Relaxed surfaces of TiNbC2 (R-3m)

Miller indices refer to the conventional cell with roughly a = 3.1 Å, c = 15.3 Å. A slab's termination, or an adsorbate's site, needn't be the most stable one. Unless it was free, the lattice is the bulk crystal's, which may come from another functional.

A (10-14) slab (14 C, 7 Nb and 7 Ti atoms), relaxed in r2SCAN:
28
Lattice="3.1197 0 0 0 6.2288 0 0 0 28.037" pbc="T T F"
C 0 3.135 7.368
C 0 6.214 7.383
Nb 1.56 1.549 7.511
Ti 1.56 4.683 7.515
C 1.56 1.534 9.585
Nb 0 3.132 9.633
C 1.56 4.706 9.575
Ti 0 6.223 9.637
C 0 0.032 11.803
Ti 1.56 1.565 11.797
C 0 3.094 11.839
Nb 1.56 4.675 11.799
Nb 0 0.011 14.019
C 1.56 1.589 14.002
Ti 0 3.125 14.019
C 1.56 4.661 14.035
Nb 1.56 1.575 16.238
C 0 3.156 16.198
Ti 1.56 4.685 16.24
C 0 6.218 16.234
Ti 0 0.027 18.4
Nb 0 3.118 18.404
C 1.56 1.544 18.462
C 1.56 4.716 18.452
Ti 1.56 1.567 20.522
Nb 1.56 4.702 20.526
C 0 0.036 20.654
C 0 3.115 20.669
